Relaxed structures from a DFT study of Ag on Cd's site at the coherent twin boundary on (111) in CdTe (F-43m)

They can include metastable forms and reference structures, such as a clean host or a free molecule. Learned potentials proposed many of the starting structures, and made any amorphous part.

A guest at one site (AgCd119Te120, charge -1), relaxed in r2SCAN:
240
Lattice="13.9106 -8.0313 0 0 16.0625 0 0 0 37.8799" pbc="T T T"
Cd 6.955 -4.016 -0.003
Cd 11.593 -4.016 -0.002
Cd 0 0 -0.003
Cd 4.636 0 -0.002
Cd 2.318 4.015 -0.002
Cd 6.955 4.016 -0.003
Cd 11.592 4.016 -0.002
Cd 0 8.031 -0.003
Cd 9.274 8.031 -0.002
Cd 2.318 12.047 -0.002
Te 6.955 -4.016 2.832
Te 11.593 -4.016 2.832
Te 0 0 2.831
Te 4.636 0 2.833
Te 9.274 0 2.829
Te 2.318 4.016 2.833
Te 6.955 4.015 2.832
Te 11.592 4.016 2.832
Te 0 8.032 2.832
Te 4.637 8.031 2.829
Te 9.274 8.031 2.832
Te 2.318 12.047 2.833
Cd 9.274 -5.354 3.79
Cd 2.318 -1.338 3.792
Cd 6.956 -1.338 3.787
Cd 11.591 -1.338 3.788
Cd 0 2.676 3.793
Cd 4.636 2.677 3.79
Cd 9.274 2.676 3.787
Cd 2.319 6.694 3.787
Cd 6.955 6.693 3.788
Cd 11.593 6.693 3.792
Cd 0 10.709 3.79
Cd 4.637 10.707 3.788
Te 9.276 -5.356 6.621
Te 2.318 -1.338 6.621
Te 6.959 -1.339 6.618
Te 11.591 -1.337 6.618
Te 0 2.676 6.622
Te 4.635 2.675 6.621
Te 9.273 2.675 6.618
Te 2.32 6.695 6.618
Te 6.953 6.693 6.619
Te 11.594 6.693 6.621
Te 0 10.711 6.621
Te 4.638 10.706 6.618
Cd 11.593 -6.694 7.597
Cd 4.638 -2.678 7.578
Cd 9.275 -2.68 7.585
Cd 2.317 1.338 7.597
Cd 6.954 1.338 7.585
Cd 11.593 1.34 7.585
Cd 0 5.355 7.578
Cd 4.636 5.352 7.585
Cd 9.273 5.354 7.579
Cd 2.318 9.371 7.585
Cd 6.958 9.369 7.585
Cd 0.001 13.386 7.596
Te 11.605 -6.7 10.424
Te 4.64 -2.679 10.409
Te 9.28 -2.682 10.42
Te 2.306 1.331 10.424
Te 6.948 1.335 10.419
Te 11.593 1.347 10.42
Te 4.63 5.35 10.419
Te 0 5.358 10.409
Te 9.27 5.352 10.409
Te 2.318 9.378 10.419
Te 6.963 9.366 10.42
Te -0.001 13.4 10.424
Cd 9.292 -5.365 11.38
Cd 2.33 -1.347 11.421
Cd 6.957 -1.347 11.37
Cd 11.598 -1.333 11.37
Cd 0.001 2.691 11.421
Cd 4.619 2.667 11.379
Cd 9.266 2.679 11.37
Cd 2.312 6.699 11.371
Cd 6.953 6.684 11.37
Cd 11.579 6.686 11.422
Cd 0.001 10.729 11.379
Cd 4.645 10.711 11.37
Te 9.287 -5.362 14.211
Te 2.279 -1.315 14.216
Te 6.961 -1.342 14.202
Te 11.593 -1.333 14.203
Te 0 2.628 14.217
Te 4.623 2.67 14.21
Te 9.268 2.674 14.203
Te 2.318 6.699 14.203
Te 6.951 6.689 14.202
Te 11.635 6.718 14.217
Te 0 10.725 14.21
Te 4.642 10.706 14.202
Cd 6.968 -4.023 15.133
Cd 11.643 -4.031 15.116
Cd 4.6 -0.036 15.115
Cd 9.275 0 15.14
Cd 2.268 4.001 15.115
Cd 6.942 4.008 15.133
Cd 11.578 4.067 15.115
Cd 0 8.048 15.132
Cd 4.637 8.031 15.14
Cd 9.312 7.995 15.116
Cd 2.331 12.097 15.116
Ag 0.004 -0.001 15.15
Te 0 0 17.94
Te 6.95 -4.014 17.981
Te 11.59 -4.027 17.974
Te 4.626 0.007 17.973
Te 9.273 0 17.986
Te 2.319 4.003 17.974
Te 6.959 4.018 17.981
Te 11.603 4.019 17.974
Te 0 8.026 17.981
Te 4.636 8.031 17.985
Te 9.283 8.038 17.974
Te 2.306 12.052 17.974
Cd 11.638 -6.719 18.912
Cd 4.622 -2.669 18.903
Cd 9.281 -2.685 18.909
Cd 2.272 1.312 18.915
Cd 6.943 1.335 18.908
Cd 11.594 1.349 18.909
Cd 0 5.338 18.903
Cd 4.627 5.346 18.909
Cd 9.287 5.362 18.903
Cd 13.909 5.408 18.913
Cd 2.315 9.381 18.909
Cd 6.967 9.366 18.908
Te 11.586 -6.69 21.771
Te 4.633 -2.675 21.759
Te 9.271 -2.678 21.763
Te 2.323 1.341 21.773
Te 6.956 1.341 21.762
Te 11.593 1.336 21.763
Te 0 5.349 21.759
Te 4.639 5.354 21.762
Te 9.278 5.356 21.759
Te 2.317 9.367 21.762
Te 6.954 9.372 21.762
Te 0 13.379 21.772
Cd 9.272 -5.354 22.706
Cd 2.313 -1.337 22.702
Cd 6.951 -1.338 22.696
Cd 11.593 -1.343 22.696
Cd -0.001 2.671 22.701
Cd 4.638 2.677 22.705
Cd 9.276 2.68 22.697
Cd 2.317 6.689 22.697
Cd 6.959 6.693 22.696
Cd 11.597 6.696 22.702
Cd -0.001 10.707 22.705
Cd 4.634 10.711 22.696
Te 6.954 -1.338 25.548
Te 11.591 -1.34 25.548
Te 9.274 2.677 25.548
Te 2.318 6.692 25.548
Te 6.956 6.693 25.548
Te 4.635 10.709 25.548
Te 9.27 -5.353 25.555
Te 2.319 -1.339 25.554
Te -0.001 2.678 25.553
Te 4.639 2.679 25.555
Te 11.591 6.692 25.554
Te 0 10.704 25.555
Cd 6.951 -4.014 26.497
Cd 11.591 -4.016 26.496
Cd -0.001 0 26.496
Cd 4.637 0 26.496
Cd 9.273 0 26.493
Cd 2.318 4.015 26.496
Cd 6.958 4.017 26.497
Cd 11.592 4.015 26.496
Cd -0.001 8.027 26.497
Cd 4.636 8.031 26.493
Cd 9.273 8.031 26.497
Cd 2.317 12.046 26.497
Te 6.954 -4.015 29.349
Te 11.592 -4.015 29.348
Te 0 0 29.349
Te 4.637 0 29.349
Te 9.274 0 29.346
Te 2.319 4.016 29.348
Te 6.956 4.016 29.348
Te 11.592 4.015 29.348
Te 0 8.03 29.349
Te 4.637 8.031 29.346
Te 9.273 8.031 29.349
Te 2.318 12.047 29.349
Cd 9.273 -5.354 30.292
Cd 2.318 -1.339 30.294
Cd 6.956 -1.338 30.294
Cd 11.591 -1.339 30.294
Cd 0 2.677 30.293
Cd 4.638 2.677 30.292
Cd 9.274 2.676 30.293
Cd 2.319 6.693 30.293
Cd 6.955 6.693 30.294
Cd 11.592 6.693 30.293
Cd 0 10.708 30.292
Cd 4.636 10.708 30.294
Te 9.274 -5.354 33.135
Te 2.318 -1.339 33.136
Te 6.956 -1.338 33.136
Te 11.592 -1.338 33.136
Te 0 2.677 33.135
Te 4.637 2.677 33.135
Te 9.273 2.677 33.135
Te 2.318 6.693 33.136
Te 6.955 6.693 33.136
Te 11.592 6.692 33.136
Te 0 10.708 33.135
Te 4.637 10.708 33.136
Cd 11.592 -6.693 34.085
Cd 4.637 -2.677 34.084
Cd 9.274 -2.678 34.085
Cd 2.319 1.339 34.085
Cd 6.955 1.339 34.085
Cd 11.592 1.339 34.084
Cd 0 5.354 34.085
Cd 4.636 5.354 34.085
Cd 9.273 5.354 34.084
Cd 2.318 9.37 34.085
Cd 6.956 9.37 34.084
Cd 0 13.385 34.085
Te 11.592 -6.693 36.923
Te 4.637 -2.677 36.923
Te 9.274 -2.678 36.923
Te 2.318 1.339 36.923
Te 6.954 1.339 36.923
Te 11.592 1.339 36.923
Te 0 5.354 36.923
Te 4.636 5.354 36.923
Te 9.274 5.354 36.923
Te 2.318 9.37 36.923
Te 6.956 9.37 36.923
Te 0 13.385 36.923
Cd 9.274 0 37.874
Cd 4.637 8.031 37.874

A guest at one site (AgCd119Te120, charge -1), relaxed in r2SCAN:
240
Lattice="13.9106 -8.0313 0 0 16.0625 0 0 0 37.8799" pbc="T T T"
Te 6.96 -4.018 2.828
Te 11.604 -4.021 2.819
Te 0 0 2.786
Te 4.628 -0.007 2.82
Te 9.274 0 2.832
Te 2.308 4.011 2.82
Te 6.952 4.013 2.827
Te 11.591 4.027 2.82
Te 0 8.036 2.827
Te 4.638 8.031 2.832
Te 9.284 8.024 2.819
Te 2.32 12.059 2.82
Cd 9.288 -5.362 3.749
Cd 4.624 2.669 3.749
Cd 0.001 10.724 3.749
Cd 11.595 -1.351 3.755
Cd 2.273 -1.312 3.759
Cd 6.944 -1.335 3.754
Cd 0 2.624 3.759
Cd 9.282 2.685 3.755
Cd 2.316 6.681 3.754
Cd 6.968 6.696 3.755
Cd 11.639 6.719 3.758
Cd 4.629 10.716 3.755
Te 9.278 -5.356 6.605
Te 2.324 -1.341 6.617
Te 6.957 -1.341 6.608
Te 11.594 -1.336 6.608
Te 0 2.683 6.617
Te 4.634 2.675 6.606
Te 9.272 2.678 6.608
Te 2.318 6.695 6.608
Te 6.955 6.691 6.608
Te 11.587 6.69 6.617
Te 0.001 10.713 6.605
Te 4.64 10.709 6.608
Cd 9.277 -2.679 7.547
Cd 6.953 1.338 7.547
Cd 11.594 1.342 7.547
Cd 4.635 5.352 7.547
Cd 2.318 9.374 7.547
Cd 6.959 9.369 7.546
Cd 11.598 -6.695 7.552
Cd 4.638 -2.677 7.556
Cd 2.314 1.336 7.552
Cd 0.001 5.355 7.555
Cd 9.274 5.354 7.556
Cd 0 13.392 7.552
Te 11.592 -6.692 10.409
Te 4.639 -2.678 10.411
Te 9.274 -2.677 10.404
Te 2.319 1.339 10.409
Te 6.955 1.338 10.404
Te 11.592 1.339 10.404
Te 0 5.357 10.411
Te 4.636 5.354 10.404
Te 9.272 5.353 10.411
Te 2.319 9.371 10.404
Te 6.956 9.37 10.404
Te 0 13.385 10.409
Cd 9.273 -5.354 11.348
Cd 2.319 -1.338 11.347
Cd 6.957 -1.338 11.347
Cd 11.591 -1.337 11.347
Cd 0 2.678 11.348
Cd 4.637 2.677 11.348
Cd 9.273 2.675 11.347
Cd 2.32 6.694 11.347
Cd 6.953 6.693 11.347
Cd 11.592 6.693 11.347
Cd 0 10.708 11.347
Cd 4.638 10.707 11.347
Te 9.273 -5.354 14.194
Te 2.318 -1.338 14.194
Te 6.956 -1.338 14.194
Te 11.591 -1.338 14.194
Te 0 2.677 14.194
Te 4.637 2.678 14.194
Te 9.274 2.676 14.194
Te 2.319 6.693 14.194
Te 6.955 6.693 14.194
Te 11.592 6.693 14.194
Te 0 10.708 14.194
Te 4.636 10.708 14.194
Cd 6.954 -4.015 15.138
Cd 11.592 -4.015 15.138
Cd 0 0 15.139
Cd 4.637 0 15.138
Cd 9.273 0 15.14
Cd 2.318 4.016 15.138
Cd 6.956 4.016 15.138
Cd 11.592 4.015 15.138
Cd 0 8.031 15.138
Cd 4.637 8.031 15.14
Cd 9.274 8.032 15.138
Cd 2.318 12.047 15.138
Te 6.955 -4.015 17.981
Te 11.592 -4.015 17.981
Te 0 0 17.982
Te 4.637 0 17.981
Te 9.274 0 17.983
Te 2.319 4.016 17.981
Te 6.956 4.016 17.981
Te 11.592 4.016 17.981
Te 0 8.031 17.981
Te 4.637 8.032 17.983
Te 9.274 8.032 17.981
Te 2.318 12.047 17.981
Cd 11.592 -6.692 18.93
Cd 4.637 -2.677 18.931
Cd 9.274 -2.677 18.93
Cd 2.319 1.339 18.93
Cd 6.955 1.339 18.93
Cd 11.593 1.339 18.93
Cd 0 5.354 18.931
Cd 4.637 5.354 18.931
Cd 9.274 5.355 18.931
Cd 2.318 9.37 18.93
Cd 6.956 9.37 18.93
Cd 0 13.386 18.93
Te 11.592 -6.693 21.769
Te 4.637 -2.677 21.769
Te 9.273 -2.677 21.769
Te 2.319 1.339 21.769
Te 6.955 1.339 21.769
Te 11.593 1.339 21.769
Te 0 5.354 21.769
Te 4.637 5.354 21.769
Te 9.274 5.354 21.769
Te 2.318 9.37 21.769
Te 6.955 9.37 21.769
Te 0 13.385 21.769
Cd 9.274 -5.354 22.724
Cd 2.318 -1.338 22.722
Cd 6.955 -1.338 22.722
Cd 11.592 -1.338 22.722
Cd 0 2.677 22.722
Cd 4.637 2.677 22.723
Cd 9.274 2.677 22.722
Cd 2.319 6.693 22.722
Cd 6.955 6.693 22.722
Cd 11.592 6.693 22.722
Cd 0 10.709 22.723
Cd 4.636 10.708 22.722
Te 9.273 -5.354 25.558
Te 2.318 -1.339 25.556
Te 6.956 -1.338 25.557
Te 11.591 -1.339 25.557
Te 0 2.676 25.556
Te 4.637 2.677 25.558
Te 9.275 2.676 25.557
Te 2.32 6.692 25.557
Te 6.955 6.694 25.557
Te 11.593 6.693 25.556
Te 0 10.707 25.558
Te 4.636 10.707 25.557
Cd 6.954 -4.015 26.517
Cd 11.593 -4.016 26.519
Cd 0 0 26.521
Cd 4.636 -0.001 26.519
Cd 9.274 0 26.521
Cd 2.318 4.015 26.519
Cd 6.957 4.016 26.516
Cd 11.592 4.016 26.519
Cd 0 8.029 26.517
Cd 4.637 8.031 26.521
Cd 9.274 8.031 26.519
Cd 2.318 12.047 26.519
Te 6.951 -4.014 29.353
Te 11.594 -4.018 29.354
Te 0 0 29.355
Te 4.634 0 29.354
Te 9.274 -0.001 29.358
Te 2.317 4.013 29.354
Te 6.96 4.018 29.353
Te 11.594 4.018 29.354
Te 0 8.026 29.353
Te 4.637 8.031 29.358
Te 9.277 8.031 29.354
Te 2.317 12.049 29.354
Cd 9.271 -5.353 30.31
Cd 2.316 -1.338 30.328
Cd 6.952 -1.337 30.316
Cd 11.592 -1.343 30.317
Cd 0 2.674 30.327
Cd 4.641 2.679 30.31
Cd 9.277 2.678 30.316
Cd 2.319 6.688 30.316
Cd 6.959 6.694 30.317
Cd 11.595 6.694 30.327
Cd 0 10.704 30.31
Cd 4.633 10.71 30.316
Te 9.271 -5.352 33.135
Te 2.306 -1.332 33.15
Te 6.948 -1.335 33.145
Te 11.593 -1.347 33.146
Te 0 2.663 33.149
Te 4.641 2.679 33.135
Te 9.281 2.682 33.145
Te 2.318 6.684 33.145
Te 6.963 6.696 33.146
Te 11.604 6.7 33.149
Te 0 10.704 33.135
Te 4.63 10.713 33.145
Cd 11.581 -6.686 34.147
Cd 4.62 -2.667 34.105
Cd 9.265 -2.679 34.095
Cd 2.33 1.346 34.145
Cd 6.958 1.347 34.096
Cd 11.598 1.333 34.095
Cd 0 5.334 34.105
Cd 4.645 5.352 34.095
Cd 9.291 5.364 34.105
Cd 2.312 9.363 34.096
Cd 6.953 9.379 34.095
Cd 0 13.372 34.145
Te 11.635 -6.718 36.943
Te 4.624 -2.67 36.936
Te 9.269 -2.675 36.928
Te 2.278 1.314 36.941
Te 6.961 1.341 36.929
Te 11.593 1.332 36.929
Te 0 5.337 36.936
Te 4.642 5.356 36.928
Te 9.288 5.361 36.936
Te 2.319 9.363 36.929
Te 6.951 9.373 36.928
Te 0 13.433 36.942
Cd 11.579 -4.067 37.841
Cd 4.599 0.036 37.842
Cd 2.332 3.964 37.842
Cd 11.643 4.03 37.842
Cd 9.312 8.067 37.841
Cd 2.268 12.061 37.841
Cd 6.942 -4.008 37.859
Ag 0.003 0 37.876
Cd 9.275 -0.001 37.866
Cd 6.969 4.023 37.858
Cd 0.001 8.015 37.859
Cd 4.638 8.031 37.866
